Relaxed structures: I4/mmm In(101) on P4/nmm LaSF(101)

10 cells of In(101) on 3 of LaSF(101), with [1-2-1] along [1-1-1]; the film is strained by +2.8% and −0.8% in the plane and −1.5% along its normal. The learned potential PET-MAD placed the film on the substrate, for up to three pairs of terminations. DFT then relaxed up to 6 Å on each side of the interface, with the rest of the substrate held and the rest of the film rigid, and the same atoms of each slab alone.

The interface (F36In50La36S36), relaxed in r2SCAN+rVV10:
158
Lattice="4.0386 8.023 0 -8.0772 8.023 0 0 0 46.08" pbc="T T F"
S -6.052 9.762 6.552
S -2.013 9.762 6.552
S 2.026 9.762 6.552
F -2.025 5.128 7.011
F 2.014 5.128 7.011
F -2.025 13.151 7.011
La 0.004 3.432 7.683
La -4.035 11.455 7.683
La 0.003 11.455 7.683
La -6.06 7.359 8.028
La -2.021 7.359 8.028
La 2.018 7.359 8.028
F -4.043 6.023 8.594
F -0.004 6.023 8.594
F -4.043 14.046 8.594
S -0.001 0.999 9.334
S -4.039 9.022 9.334
S -0.001 9.022 9.334
S -2.018 3.841 9.939
S -6.057 11.864 9.939
S -2.018 11.864 9.939
F -6.057 6.922 10.507
F -2.019 6.922 10.507
F 2.02 6.922 10.507
La -4.039 5.497 11.284
La 0 5.497 11.284
La -4.039 13.52 11.284
La -6.058 9.33 11.459
La -2.019 9.33 11.459
La 2.02 9.33 11.459
F -4.039 7.914 12.256
F 0 7.914 12.256
F -4.039 15.937 12.256
S 0 2.993 12.786
S -4.039 11.016 12.786
S 0 11.016 12.786
S -2.019 5.829 13.47
S 2.019 5.829 13.47
S -2.019 13.852 13.47
F -6.058 8.931 14
F -2.019 8.931 14
F 2.019 8.931 14
La -4.039 7.556 14.801
La 0 7.556 14.801
La -4.039 15.579 14.801
La -2.019 3.299 14.944
La -6.058 11.322 14.944
La -2.019 11.322 14.944
F 0 1.924 15.745
F -4.039 9.947 15.745
F 0 9.947 15.745
S -4.039 5.026 16.275
S 0 5.026 16.275
S -4.039 13.049 16.275
S -6.058 7.862 16.96
S -2.019 7.862 16.96
S 2.019 7.862 16.96
F -2.019 2.941 17.49
F -6.058 10.964 17.49
F -2.019 10.964 17.49
La 0 1.566 18.291
La -4.039 9.589 18.291
La 0 9.589 18.291
La -2.019 5.332 18.434
La 2.019 5.332 18.434
La -2.019 13.355 18.434
F 0 3.957 19.235
F -4.039 11.98 19.235
F 0 11.98 19.235
S -4.039 7.059 19.765
S 0 7.059 19.765
S -4.039 15.082 19.765
S -6.058 9.895 20.45
S -2.019 9.895 20.45
S 2.019 9.895 20.45
F -2.019 4.974 20.98
F 2.019 4.974 20.98
F -2.019 12.997 20.98
La 0 3.587 21.776
La -4.038 11.618 21.777
La -0.002 11.612 21.782
La -6.054 7.371 21.925
La -2.024 7.368 21.922
La 2.022 7.372 21.923
F -4.037 5.987 22.75
F -0.009 5.982 22.745
F -4.033 14.019 22.741
S 0.001 1.056 23.238
S -4.033 9.079 23.238
S 0.002 9.064 23.251
S -6.049 11.945 23.929
S -2.018 11.929 23.948
S -2.033 3.901 23.957
F -6.044 6.927 24.573
F -2.035 6.909 24.606
F 2.021 6.925 24.609
La -0.009 5.606 25.237
La -4.057 5.596 25.286
La -4.021 13.669 25.258
La -6.047 9.401 25.448
La -2.024 9.376 25.438
La 2.034 9.382 25.474
F -4.045 7.931 26.106
F -0.013 7.894 26.112
F -4.005 15.988 26.071
S 0.037 3.119 26.61
S -4.014 11.131 26.62
S 0 11.046 26.667
In -1.932 13.739 28.569
In -2.582 5.265 28.655
In 2.816 6.306 28.706
In 0.383 4.18 29.018
In -0.179 7.445 29.013
In -1.179 10.555 29.021
In 2.282 9.528 29.135
In -3.438 8.2 29.179
In -6.679 8.737 29.191
In -4.584 11.205 29.156
In -0.444 12.465 31.341
In -3.572 13.123 31.446
In -1.472 3.636 31.49
In 1.328 6.019 31.604
In -1.901 6.777 31.652
In -5.171 7.442 31.667
In 3.699 8.132 31.653
In 0.424 9.218 31.68
In -6.364 10.857 31.688
In -2.782 10.025 31.77
In 1.197 2.418 34.496
In -2.034 3.221 34.496
In 0.39 5.628 34.496
In -2.841 6.43 34.496
In -6.072 7.232 34.496
In 2.813 8.034 34.496
In -0.418 8.837 34.496
In -3.649 9.639 34.496
In -1.226 12.046 34.496
In -4.457 12.848 34.496
In -0.66 1.882 37.081
In 1.763 4.289 37.081
In -1.467 5.091 37.081
In -4.698 5.893 37.081
In 0.956 7.498 37.081
In -2.275 8.3 37.081
In -5.506 9.102 37.081
In 0.148 10.707 37.081
In -3.083 11.509 37.081
In -3.891 14.719 37.081
In -0.087 3.756 39.764
In -3.318 4.558 39.764
In 2.336 6.162 39.764
In -0.895 6.965 39.764
In -4.126 7.767 39.764
In -7.357 8.569 39.764
In 1.528 9.372 39.764
In -1.703 10.174 39.764
In -4.933 10.976 39.764
In -2.51 13.383 39.764

The strained slab of I4/mmm In(101) alone (In50), relaxed in r2SCAN+rVV10:
50
Lattice="4.0386 8.023 0 -8.0772 8.023 0 0 0 24" pbc="T T F"
In 0.55 4.087 6.623
In -2.679 4.882 6.623
In 2.976 6.49 6.623
In -0.257 7.294 6.625
In -3.488 8.093 6.627
In -6.72 8.903 6.627
In 2.161 9.696 6.623
In -1.069 10.504 6.627
In -4.296 11.305 6.625
In -1.869 13.716 6.627
In -1.202 3.466 9.311
In 1.222 5.885 9.312
In -2.008 6.676 9.313
In -5.243 7.492 9.315
In 3.641 8.282 9.313
In 0.408 9.094 9.314
In -2.821 9.887 9.314
In -6.051 10.701 9.314
In -0.393 12.304 9.313
In -3.622 13.097 9.313
In 0.236 2.178 11.988
In -2.995 2.98 11.988
In -0.571 5.387 11.988
In -3.802 6.189 11.988
In -7.033 6.992 11.988
In 1.852 7.794 11.988
In -1.379 8.596 11.988
In -4.61 9.399 11.988
In -2.187 11.806 11.988
In -5.418 12.608 11.988
In -1.621 1.641 14.573
In 0.802 4.048 14.573
In -2.429 4.85 14.573
In -5.659 5.653 14.573
In 3.225 6.455 14.573
In -0.005 7.257 14.573
In -3.236 8.06 14.573
In -6.467 8.862 14.573
In -0.813 10.466 14.573
In -4.044 11.269 14.573
In -0.241 0.306 17.256
In -1.048 3.515 17.256
In -4.279 4.317 17.256
In 1.375 5.922 17.256
In -1.856 6.724 17.256
In -5.087 7.527 17.256
In 0.567 9.131 17.256
In -2.664 9.934 17.256
In -5.894 10.736 17.256
In -3.471 13.143 17.256
